Relaxed structures from a DFT study of these cases:
- F in place of one Si atom in the top plane of the Ru/Si-terminated CsCl-type RuSi(110) surface
- F in place of one Si atom 2.1 Å below the Ru/Si-terminated CsCl-type RuSi(110) surface
- F in place of one Si atom 4.2 Å below the Ru/Si-terminated CsCl-type RuSi(110) surface

They can include metastable forms, forms that only their symmetry keeps from distorting, and reference structures, such as a clean host or a free molecule. Many lattices were held, and may come from another functional. Learned potentials proposed many of the starting structures, and made any amorphous part.

A slab (1 F, 36 Ru and 35 Si atoms), relaxed in rev-vdW-DF2 with the first 24 atoms held:
72
Lattice="8.7915 0 0 -2.9305 8.2887 0 0 0 23.9" pbc="T T F"
Ru 4.396 0 5.5
Si 1.954 0.691 5.5
Ru -0.488 1.381 5.5
Si 5.861 2.072 5.5
Ru 3.419 2.763 5.5
Si 0.977 3.454 5.5
Ru -1.465 4.144 5.5
Si 4.884 4.835 5.5
Ru 2.442 5.526 5.5
Si 0 6.216 5.5
Ru -2.442 6.907 5.5
Si 3.907 7.598 5.5
Si 0 0 7.572
Ru 6.349 0.691 7.572
Si 3.907 1.381 7.572
Ru 1.465 2.072 7.572
Si -0.977 2.763 7.572
Ru 5.373 3.454 7.572
Si 2.93 4.144 7.572
Ru 0.488 4.835 7.572
Si -1.954 5.526 7.572
Ru 4.396 6.216 7.572
Si 1.954 6.907 7.572
Ru -0.489 7.598 7.572
Si 1.956 0.688 9.647
Ru -0.473 1.383 9.632
Si 5.868 2.071 9.644
Ru 3.409 2.754 9.621
Si 0.976 3.45 9.647
Ru -1.463 4.142 9.615
Si 4.887 4.832 9.645
Ru 2.451 5.526 9.619
Si -0.004 6.212 9.645
Ru 6.333 6.901 9.627
Si 3.907 7.594 9.647
Ru 1.471 8.287 9.623
Si 0 0.008 11.729
Ru 6.372 0.684 11.685
Si 3.916 1.391 11.719
Ru 1.486 2.069 11.721
Si -0.973 2.75 11.746
Ru 5.371 3.446 11.659
Si 2.933 4.141 11.714
Ru 0.496 4.828 11.665
Si 6.828 5.552 11.737
Ru 4.372 6.208 11.715
Si 1.941 6.902 11.723
Ru -0.502 7.593 11.669
Ru 4.379 0.018 13.655
Ru 3.477 2.807 13.728
Ru 7.312 4.176 13.659
Ru 2.376 5.518 13.727
Ru -2.444 6.915 13.722
Ru -0.494 1.417 13.755
Si 5.872 2.068 13.826
Si 0.976 3.452 13.826
Si 4.903 4.814 13.819
Si -0.006 6.206 13.819
Si 1.93 0.66 13.874
Si 3.946 7.594 13.851
Ru 6.2 0.593 15.738
Ru 1.637 2.137 15.74
Ru 4.308 6.124 15.733
Ru 5.529 3.459 15.785
Ru 0.359 4.743 15.766
Si -1.984 5.653 15.849
Ru -0.365 7.584 15.751
Si 3.97 1.432 15.899
Si 2.995 4.115 15.929
Si 1.89 6.752 15.912
Si 7.857 2.511 15.987
F -0.337 1.805 17.418

A slab (1 F, 36 Ru and 35 Si atoms), relaxed in rev-vdW-DF2 with the first 24 atoms held:
72
Lattice="8.7915 0 0 -2.9305 8.2887 0 0 0 23.9" pbc="T T F"
Ru 4.396 0 5.5
Si 1.954 0.691 5.5
Ru -0.488 1.381 5.5
Si 5.861 2.072 5.5
Ru 3.419 2.763 5.5
Si 0.977 3.454 5.5
Ru -1.465 4.144 5.5
Si 4.884 4.835 5.5
Ru 2.442 5.526 5.5
Si 0 6.216 5.5
Ru -2.442 6.907 5.5
Si 3.907 7.598 5.5
Si 0 0 7.572
Ru 6.349 0.691 7.572
Si 3.907 1.381 7.572
Ru 1.465 2.072 7.572
Si -0.977 2.763 7.572
Ru 5.373 3.454 7.572
Si 2.93 4.144 7.572
Ru 0.488 4.835 7.572
Si -1.954 5.526 7.572
Ru 4.396 6.216 7.572
Si 1.954 6.907 7.572
Ru -0.489 7.598 7.572
Ru 4.395 -0.001 9.625
Si 1.956 0.691 9.645
Ru -0.482 1.382 9.63
Si 5.865 2.072 9.648
Ru 3.423 2.766 9.624
Si 0.974 3.456 9.645
Ru 7.319 4.14 9.62
Si 4.887 4.836 9.647
Ru 2.443 5.527 9.621
Si -0.005 6.211 9.646
Ru 6.342 6.906 9.623
Si 3.905 7.596 9.647
Ru 6.35 0.685 11.691
Si 3.915 1.387 11.717
Ru 1.488 2.076 11.692
Si -0.967 2.752 11.747
Ru 5.379 3.456 11.695
Si 2.929 4.145 11.716
Ru 0.474 4.829 11.673
Si -1.958 5.54 11.749
Ru 4.383 6.215 11.696
Si 1.946 6.901 11.722
Ru -0.502 7.598 11.678
Si 5.859 8.287 11.71
Ru -0.476 1.396 13.71
Ru 3.442 2.778 13.734
Ru -1.453 4.149 13.732
Ru 2.402 5.51 13.694
Ru 6.342 6.892 13.721
Ru 1.444 8.276 13.69
Si 1.929 0.677 13.824
Si 5.866 2.08 13.83
Si 4.884 4.819 13.835
Si -0.003 6.22 13.843
Si 0.988 3.451 13.851
Si 3.946 7.604 13.866
Ru 6.282 0.672 15.734
Ru 4.259 6.126 15.738
Ru 1.587 2.055 15.781
Si -0.93 2.668 15.841
Ru 5.457 3.487 15.789
Ru 0.469 4.826 15.775
Ru -0.437 7.684 15.779
Si 4.032 1.451 15.883
Si 2.941 4.08 15.943
Si -1.991 5.647 15.85
Si 1.872 6.929 15.878
F 1.199 0.431 17.167

A slab (1 F, 36 Ru and 35 Si atoms), relaxed in rev-vdW-DF2 with the first 24 atoms held:
72
Lattice="8.7915 0 0 -2.9305 8.2887 0 0 0 23.9" pbc="T T F"
Ru 4.396 0 5.5
Si 1.954 0.691 5.5
Ru -0.488 1.381 5.5
Si 5.861 2.072 5.5
Ru 3.419 2.763 5.5
Si 0.977 3.454 5.5
Ru -1.465 4.144 5.5
Si 4.884 4.835 5.5
Ru 2.442 5.526 5.5
Si 0 6.216 5.5
Ru -2.442 6.907 5.5
Si 3.907 7.598 5.5
Si 0 0 7.572
Ru 6.349 0.691 7.572
Si 3.907 1.381 7.572
Ru 1.465 2.072 7.572
Si -0.977 2.763 7.572
Ru 5.373 3.454 7.572
Si 2.93 4.144 7.572
Ru 0.488 4.835 7.572
Si -1.954 5.526 7.572
Ru 4.396 6.216 7.572
Si 1.954 6.907 7.572
Ru -0.489 7.598 7.572
Ru 4.391 0.004 9.617
Si 1.954 0.691 9.647
Ru -0.484 1.377 9.617
Ru 3.425 2.759 9.623
Ru 7.325 4.143 9.618
Si 4.884 4.835 9.648
Ru 2.444 5.527 9.618
Ru 6.342 6.91 9.623
Si 5.857 2.069 9.654
Si 0.985 3.435 9.659
Si -0.008 6.234 9.658
Si 3.91 7.601 9.654
Ru 6.349 0.691 11.655
Ru 1.459 2.104 11.662
Si 7.81 2.754 11.719
Ru 5.373 3.447 11.68
Si 2.939 4.148 11.715
Ru 0.489 4.835 11.663
Si 6.829 5.522 11.715
Ru 4.394 6.223 11.681
Si 1.958 6.915 11.719
Ru -0.482 7.565 11.661
Si 0.045 0.019 11.795
Si 3.863 1.362 11.795
Si 0.98 3.446 13.742
Ru -1.443 4.151 13.697
Ru 2.419 5.519 13.699
Si -0.004 6.223 13.741
Ru 8.191 1.398 13.766
Ru 3.494 2.856 13.768
Si 4.885 4.835 13.841
Ru 6.274 6.815 13.768
Ru 1.577 8.272 13.765
Si 5.87 2.073 13.859
Si 3.897 7.596 13.859
F 1.955 0.69 14.176
Ru 1.463 2.108 15.649
Ru -0.485 7.56 15.649
Ru 0.488 4.834 15.738
Ru 5.451 3.489 15.801
Ru 4.318 6.182 15.801
Ru 6.348 0.691 15.858
Si 3.961 1.436 15.888
Si -0.954 2.765 15.95
Si 1.931 6.903 15.948
Si 5.806 8.237 15.887
Si 2.92 4.115 15.951
Si -1.943 5.557 15.951

A slab (1 F, 36 Ru and 35 Si atoms), relaxed in rev-vdW-DF2 with the first 24 atoms held:
72
Lattice="8.7915 0 0 -2.9305 8.2887 0 0 0 23.9" pbc="T T F"
Ru 4.396 0 5.5
Si 1.954 0.691 5.5
Ru -0.488 1.381 5.5
Si 5.861 2.072 5.5
Ru 3.419 2.763 5.5
Si 0.977 3.454 5.5
Ru -1.465 4.144 5.5
Si 4.884 4.835 5.5
Ru 2.442 5.526 5.5
Si 0 6.216 5.5
Ru -2.442 6.907 5.5
Si 3.907 7.598 5.5
Si 0 0 7.572
Ru 6.349 0.691 7.572
Si 3.907 1.381 7.572
Ru 1.465 2.072 7.572
Si -0.977 2.763 7.572
Ru 5.373 3.454 7.572
Si 2.93 4.144 7.572
Ru 0.488 4.835 7.572
Si -1.954 5.526 7.572
Ru 4.396 6.216 7.572
Si 1.954 6.907 7.572
Ru -0.489 7.598 7.572
Ru 4.396 0 9.624
Ru -0.489 1.389 9.609
Ru 3.431 2.72 9.562
Ru -1.465 4.145 9.597
Ru 2.43 5.569 9.562
Ru 6.349 6.9 9.61
Si 1.952 0.698 9.654
Si 5.854 2.076 9.65
Si 1.003 3.463 9.693
Si 4.857 4.826 9.693
Si 0.007 6.213 9.65
Si 3.908 7.591 9.654
Ru 6.348 0.686 11.666
Si 3.884 1.425 11.711
Ru 1.395 2.003 11.725
Si 7.789 2.766 11.724
Ru 5.452 3.438 11.714
F 2.931 4.146 11.679
Ru 0.407 4.851 11.715
Si -1.929 5.522 11.724
Ru 4.464 6.284 11.726
Si 1.975 6.863 11.711
Ru -0.488 7.602 11.666
Si 5.86 8.288 11.718
Ru 4.395 0 13.664
Ru 8.249 1.366 13.743
Ru -2.389 6.92 13.743
Si 1.95 0.683 13.818
Si 5.852 2.074 13.828
Ru 3.425 2.718 13.789
Si 1.009 3.471 13.794
Ru 7.326 4.142 13.771
Si 4.85 4.816 13.794
Ru 2.434 5.569 13.788
Si 0.007 6.213 13.828
Si 3.91 7.603 13.818
Ru 6.284 0.669 15.764
Si 3.873 1.455 15.841
Ru 1.401 2.058 15.758
Ru 5.378 3.476 15.78
Ru 0.481 4.811 15.781
Ru 4.459 6.23 15.758
Si 1.987 6.833 15.841
Ru -0.424 7.619 15.765
Si -0.001 -0.001 15.909
Si 7.784 2.748 15.9
Si 2.93 4.144 15.919
Si -1.925 5.54 15.9
